Relaxed structures: R3c BiAlO3(11-20) on P-4m2 Ga2AsP(112) [zincblende (110)]

1 cell of BiAlO3(11-20) on 1 of Ga2AsP(112), with [1-10-1] along [1-10]; the film is strained by +3.6% and +2.4% in the plane and −1.4% along its normal. The learned potential PET-MAD placed the film on the substrate, for up to three pairs of terminations. DFT then relaxed up to 6 Å on each side of the interface, with the rest of the substrate held and the rest of the film rigid, and the same atoms of each slab alone.

The interface (14 Al, 12 As, 14 Bi, 24 Ga, 42 O and 12 P atoms), relaxed in r2SCAN+rVV10:
118
Lattice="5.5327 0 0 0 7.8446 0 0 0 56" pbc="T T F"
As 2.957 5.832 7.076
P 2.917 1.844 7.197
Ga 1.821 3.817 7.751
Ga 1.735 7.78 7.788
Ga 4.163 1.84 9.217
As 5.525 3.853 9.307
Ga 4.126 5.849 9.253
P 5.53 7.756 9.346
As 2.796 1.891 11.261
Ga 1.387 3.877 11.312
P 2.787 5.8 11.253
Ga 1.411 7.736 11.267
P 0 3.842 13.232
Ga 4.15 5.769 13.197
As 0 7.764 13.232
Ga 4.15 1.915 13.266
P 2.766 1.891 15.193
Ga 1.383 3.817 15.158
As 2.766 5.813 15.193
Ga 1.383 7.809 15.227
Ga 4.15 1.866 17.12
As 0 3.862 17.154
Ga 4.15 5.858 17.188
P 0 7.784 17.154
As 2.766 1.911 19.115
Ga 1.383 3.907 19.149
P 2.766 5.833 19.115
Ga 1.383 7.76 19.081
Ga 4.15 5.809 21.042
Ga 4.15 1.956 21.111
P 0 3.882 21.076
As 0 7.804 21.076
P 2.766 1.931 23.037
Ga 1.383 3.858 23.003
As 2.766 5.853 23.037
Ga 1.383 0.004 23.072
Ga 4.152 1.878 24.956
As 5.524 3.888 24.988
Ga 4.162 5.903 25.025
P 0.019 7.816 25.021
As 2.762 1.907 26.942
Ga 1.426 3.934 26.939
P 2.767 5.872 26.945
Ga 1.327 7.77 27.021
Ga 4.262 1.957 28.831
Ga 4.175 5.842 28.832
P 0.09 3.92 28.867
As 0.092 7.789 29.136
O 3.116 2.201 30.362
O 3.079 5.582 30.408
Bi 1.822 3.855 31.054
O 3.82 7.809 31.794
Al 3.906 1.877 31.986
Al 3.974 5.778 32.005
Bi 1.622 7.725 31.97
O 4.082 3.874 32.132
O 2.363 1.833 32.923
O 5.438 6.049 32.99
O 2.544 5.942 33.098
O 5.23 1.801 33.19
O 1.034 3.862 34.332
Al 1.265 1.947 34.384
Bi 4.372 3.703 34.416
Al 1.248 5.702 34.382
Bi 4.431 7.683 34.45
O 1.123 7.826 34.511
O 5.195 5.817 35.56
O 2.63 2.116 35.653
O 5.378 2.014 35.754
O 2.415 5.777 35.854
O 3.857 7.808 36.837
Al 4.035 1.837 37.029
Bi 1.575 3.592 37.023
Al 4.037 5.763 37.032
Bi 1.567 7.513 37.027
O 3.871 3.886 37.205
O 2.424 1.859 38.2
O 5.442 6.048 38.268
O 2.661 6.051 38.423
O 5.201 1.873 38.494
O 1.091 3.885 39.476
Al 1.271 1.841 39.671
Bi 4.334 3.591 39.667
Al 1.269 5.76 39.668
Bi 4.341 7.514 39.662
O 1.105 7.808 39.844
O 5.191 5.781 40.839
O 2.676 2.126 40.907
O 5.428 2.129 41.062
O 2.435 5.796 41.133
O 3.857 7.808 42.115
Al 4.035 1.837 42.307
Bi 1.575 3.592 42.301
Al 4.037 5.763 42.31
Bi 1.567 7.513 42.306
O 3.871 3.886 42.483
O 2.424 1.859 43.478
O 5.382 5.949 43.583
O 2.642 6.032 43.686
O 5.183 1.891 43.805
O 1.097 3.92 44.691
Bi 4.433 3.796 44.776
Bi 4.403 7.557 44.943
Al 1.271 1.84 44.952
Al 1.327 5.809 45.015
O 1.096 7.801 45.075
O 2.649 2.308 46.095
O 5.272 5.766 46.204
O 0.066 2.18 46.449
O 2.486 5.666 46.432
O 3.952 0.176 47.129
Al 3.999 1.968 47.315
Al 3.995 5.484 47.428
Bi 1.664 3.443 47.681
O 3.981 3.754 47.75
Bi 2.084 7.524 48.079
O 2.665 1.757 48.653
O 3.413 6.191 48.928

The strained slab of R3c BiAlO3(11-20) alone (14 Al, 14 Bi and 42 O atoms), relaxed in r2SCAN+rVV10:
70
Lattice="5.5327 0 0 0 7.8446 0 0 0 32" pbc="T T F"
O 3.411 2.258 6.742
O 2.66 5.675 7.038
Bi 2.093 3.586 7.614
O 4.024 7.662 7.937
Bi 1.669 7.342 8.022
Al 4.024 1.55 8.231
Al 4.022 5.88 8.358
O 3.965 4.09 8.549
O 0.113 6.066 9.199
O 2.529 1.748 9.25
O 5.311 1.842 9.45
O 2.695 6.223 9.605
Al 1.354 1.874 10.65
O 1.116 3.867 10.609
Bi 4.429 3.623 10.718
Al 1.292 5.752 10.724
Bi 4.452 7.732 10.893
O 1.12 7.823 10.961
O 5.181 5.81 11.851
O 2.652 2.096 11.99
O 5.387 1.991 12.074
O 2.407 5.757 12.235
O 3.871 7.8 13.172
Al 4.049 1.829 13.364
Bi 1.589 3.583 13.358
Al 4.051 5.755 13.367
Bi 1.582 7.505 13.362
O 3.885 3.878 13.54
O 2.438 1.851 14.534
O 5.456 6.04 14.603
O 5.215 1.865 14.829
O 2.675 6.043 14.758
O 1.105 3.877 15.811
Al 1.285 1.833 16.006
Bi 4.348 3.583 16.002
Al 1.283 5.751 16.003
Bi 4.355 7.506 15.997
O 1.119 7.8 16.179
O 2.69 2.118 17.242
O 5.205 5.773 17.174
O 5.442 2.121 17.398
O 2.449 5.787 17.468
O 3.871 7.8 18.45
Al 4.049 1.829 18.642
Bi 1.589 3.583 18.636
Al 4.051 5.755 18.645
Bi 1.582 7.505 18.641
O 3.885 3.878 18.819
O 2.438 1.851 19.813
O 5.396 5.941 19.918
O 2.656 6.024 20.021
O 5.197 1.883 20.14
O 1.111 3.911 21.026
Bi 4.447 3.788 21.111
Al 1.285 1.832 21.287
Bi 4.417 7.549 21.278
Al 1.341 5.801 21.35
O 1.11 7.793 21.41
O 2.663 2.3 22.43
O 5.286 5.757 22.539
O 0.081 2.172 22.784
O 2.5 5.657 22.767
O 3.966 0.168 23.465
Al 4.013 1.96 23.65
Al 4.009 5.476 23.763
Bi 1.678 3.435 24.016
O 3.995 3.746 24.085
Bi 2.099 7.516 24.414
O 2.679 1.749 24.988
O 3.428 6.183 25.264

The strained slab of R3c BiAlO3(11-20) alone (14 Al, 14 Bi and 42 O atoms), relaxed in r2SCAN+rVV10:
70
Lattice="5.5327 0 0 0 7.8446 0 0 0 32" pbc="T T F"
O 3.773 1.586 6.729
O 3.687 6.074 6.694
Bi 2.591 7.781 7.027
O 4.561 3.871 8.162
Al 4.33 2.042 8.32
Al 4.238 5.748 8.346
Bi 1.212 3.91 8.476
O 4.021 7.657 8.649
O 0.385 1.938 9.192
O 0.253 5.705 9.357
O 2.858 5.481 9.502
O 3.096 2.006 9.654
Al 1.415 1.815 10.739
O 1.675 7.781 10.749
Bi 3.874 0.126 10.811
O 1.522 3.751 10.797
Al 1.45 5.962 10.757
Bi 3.813 3.96 10.905
O 0.048 1.676 12.03
O 2.953 5.757 12.027
O 2.807 1.796 12.196
O 0.235 5.832 12.205
O 4.364 3.832 13.241
Bi 1.114 0.203 13.427
Al 4.186 1.957 13.433
Bi 1.121 4.126 13.431
Al 4.185 5.876 13.435
O 4.351 7.753 13.609
O 0.264 1.936 14.603
O 2.78 5.591 14.672
O 0.027 5.588 14.827
O 3.02 1.921 14.898
O 1.598 7.754 15.88
Bi 3.888 0.204 16.07
Al 1.418 1.954 16.075
Bi 3.88 4.125 16.066
Al 1.42 5.88 16.072
O 1.584 3.831 16.248
O 3.031 5.858 17.242
O 0.013 1.669 17.311
O 2.794 1.666 17.466
O 0.254 5.843 17.537
O 4.364 3.832 18.519
Bi 1.114 0.203 18.705
Al 4.186 1.957 18.711
Bi 1.121 4.126 18.71
Al 4.185 5.876 18.714
O 4.351 7.753 18.887
O 0.264 1.936 19.882
O 2.856 5.66 19.992
O 0.057 5.568 20.126
O 3.024 1.955 20.168
O 1.538 7.695 21.021
Bi 3.762 7.811 21.169
Bi 3.854 4.005 21.297
Al 1.388 1.963 21.378
Al 1.352 5.825 21.465
O 1.641 3.843 21.562
O 2.703 1.341 22.621
O 2.993 6.018 22.587
O 0.136 1.667 22.789
O 0.272 6.126 22.971
O 3.957 3.557 23.491
Al 3.968 1.771 23.84
Al 4.244 6.223 23.9
Bi 1.196 0.246 24.023
O 4.469 0.105 24.374
Bi 2.208 4.059 24.623
O 2.703 2.063 25.147
O 3.596 5.442 25.315

The interface (14 Al, 12 As, 14 Bi, 24 Ga, 42 O and 12 P atoms), relaxed in r2SCAN+rVV10:
118
Lattice="5.5327 0 0 0 7.8446 0 0 0 56" pbc="T T F"
As 2.957 5.832 7.138
P 2.917 1.844 7.259
Ga 1.821 3.817 7.814
Ga 1.735 7.78 7.85
Ga 4.163 1.84 9.279
Ga 4.126 5.849 9.315
As 5.525 3.853 9.369
P 5.53 7.756 9.408
As 2.796 1.891 11.323
P 2.787 5.8 11.315
Ga 1.411 7.736 11.329
Ga 1.387 3.877 11.374
Ga 4.15 1.915 13.328
P 0 3.842 13.294
Ga 4.15 5.769 13.259
As 0 7.764 13.294
Ga 1.383 3.817 15.221
P 2.766 1.891 15.255
As 2.766 5.813 15.255
Ga 1.383 7.809 15.289
Ga 4.15 1.866 17.182
As 0 3.862 17.216
P 0 7.784 17.216
Ga 4.15 5.858 17.25
Ga 1.383 7.76 19.143
As 2.766 1.911 19.177
Ga 1.383 3.907 19.212
P 2.766 5.833 19.177
P 0 3.882 21.138
Ga 4.15 5.809 21.104
As 0 7.804 21.138
Ga 4.15 1.956 21.173
Ga 1.383 0.004 23.134
P 2.766 1.931 23.099
Ga 1.383 3.858 23.065
As 2.766 5.853 23.099
Ga 4.202 5.85 25.045
P 5.5 7.842 25.024
Ga 4.114 1.927 25.058
As 0.044 3.856 25.123
P 2.724 5.855 26.859
Ga 1.397 7.784 26.885
As 2.807 1.93 27.139
Ga 1.364 3.936 27.211
Ga 3.942 5.938 28.819
As 0.241 7.617 28.96
Ga 4.355 1.735 29.072
P 5.315 4.026 29.133
O 3.424 0.95 30.573
O 0.39 4.545 30.559
Bi 2.243 6.757 30.87
O 4.551 6.682 31.923
Al 4.537 0.697 32.038
O 4.511 2.855 31.995
Al 4.749 4.818 32.032
Bi 2.328 2.704 32.055
O 3.037 4.708 32.843
O 0.428 0.746 33.131
O 3.168 0.916 33.181
O 0.344 4.802 33.404
O 1.767 2.779 34.27
Al 1.976 4.827 34.407
Bi 5.077 6.865 34.427
Al 1.911 0.815 34.473
Bi 5.066 2.925 34.559
O 1.754 6.703 34.648
O 0.382 0.897 35.675
O 3.353 4.531 35.667
O 3.119 0.847 35.922
O 0.6 4.497 35.887
O 4.557 6.676 36.913
Al 4.737 0.876 37.108
Bi 2.274 3.047 37.099
Al 4.735 4.802 37.106
Bi 2.267 6.971 37.104
O 4.571 2.753 37.282
O 0.609 0.591 38.345
O 3.124 4.78 38.276
O 3.361 0.588 38.5
O 0.368 4.766 38.571
O 1.791 2.754 39.553
Al 1.968 0.88 39.745
Bi 5.034 3.049 39.743
Al 1.97 4.798 39.748
Bi 5.041 6.97 39.739
O 1.804 6.675 39.921
O 0.358 0.858 40.915
O 3.375 4.513 40.984
O 0.595 4.51 41.139
O 3.135 0.844 41.21
O 4.557 6.676 42.192
Al 4.737 0.876 42.387
Bi 2.274 3.047 42.378
Al 4.735 4.802 42.384
Bi 2.267 6.971 42.383
O 4.571 2.753 42.56
O 0.572 0.58 43.641
O 3.124 4.78 43.555
O 3.358 0.555 43.769
O 0.358 4.82 43.855
O 1.812 2.772 44.703
Al 1.957 0.915 45.004
Bi 5.083 3.016 44.957
Bi 5.114 6.952 44.982
Al 2.079 4.75 45.137
O 1.776 6.663 45.336
O 0.366 0.943 46.245
O 3.606 4.557 46.172
O 3.01 1.001 46.487
O 0.786 4.287 46.49
Al 4.909 4.802 47.373
O 5.024 6.547 47.605
Bi 2.642 7.092 47.816
Al 5.444 0.429 47.917
Bi 2.752 2.452 48.25
O 4.433 3.683 48.644
O 3.967 0.787 48.826
O 1.305 0.547 48.863

The strained slab of R3c BiAlO3(11-20) alone (14 Al, 14 Bi and 42 O atoms), relaxed in r2SCAN+rVV10:
70
Lattice="5.5327 0 0 0 7.8446 0 0 0 32" pbc="T T F"
O 1.299 4.623 6.916
O 3.942 4.785 6.905
O 4.62 7.501 7.197
Bi 2.79 6.517 7.582
Bi 2.63 3.272 7.832
Al 5.392 4.412 7.835
O 5.038 2.655 8.087
Al 4.911 0.909 8.354
O 3.013 4.914 9.22
O 0.765 0.462 9.33
O 3.522 0.659 9.461
O 0.326 4.837 9.521
O 1.808 2.776 10.451
Al 2.091 0.867 10.59
Al 1.969 4.808 10.708
Bi 5.143 6.93 10.748
Bi 5.125 3.001 10.784
O 1.822 6.66 11.014
O 0.342 0.908 11.868
O 3.371 4.496 11.945
O 0.592 4.499 12.088
O 3.115 0.876 12.175
O 4.575 6.681 13.155
Al 4.754 0.881 13.35
Bi 2.292 3.053 13.341
Al 4.753 4.807 13.347
Bi 2.285 6.976 13.345
O 4.588 2.758 13.523
O 3.142 4.786 14.517
O 0.627 0.596 14.586
O 3.379 0.593 14.741
O 0.386 4.771 14.812
O 1.808 2.759 15.794
Al 1.986 0.885 15.986
Bi 5.051 3.054 15.985
Al 1.988 4.803 15.989
Bi 5.059 6.975 15.98
O 1.822 6.68 16.162
O 0.375 0.863 17.157
O 3.393 4.518 17.225
O 0.612 4.515 17.38
O 3.152 0.849 17.451
O 4.575 6.681 18.433
Al 4.754 0.881 18.628
Bi 2.292 3.053 18.619
Al 4.753 4.807 18.625
Bi 2.285 6.976 18.624
O 4.588 2.758 18.801
O 3.142 4.786 19.796
O 0.59 0.586 19.882
O 3.375 0.56 20.011
O 0.376 4.825 20.096
O 1.829 2.777 20.945
Al 1.975 0.92 21.245
Bi 5.1 3.021 21.198
Bi 5.132 6.957 21.223
Al 2.096 4.755 21.378
O 1.794 6.668 21.577
O 3.624 4.562 22.413
O 0.383 0.948 22.486
O 3.028 1.006 22.728
O 0.803 4.293 22.732
Al 4.927 4.807 23.614
O 5.041 6.552 23.846
Bi 2.66 7.097 24.058
Al 5.462 0.434 24.158
Bi 2.77 2.457 24.491
O 4.45 3.689 24.885
O 1.323 0.552 25.104
O 3.985 0.792 25.068
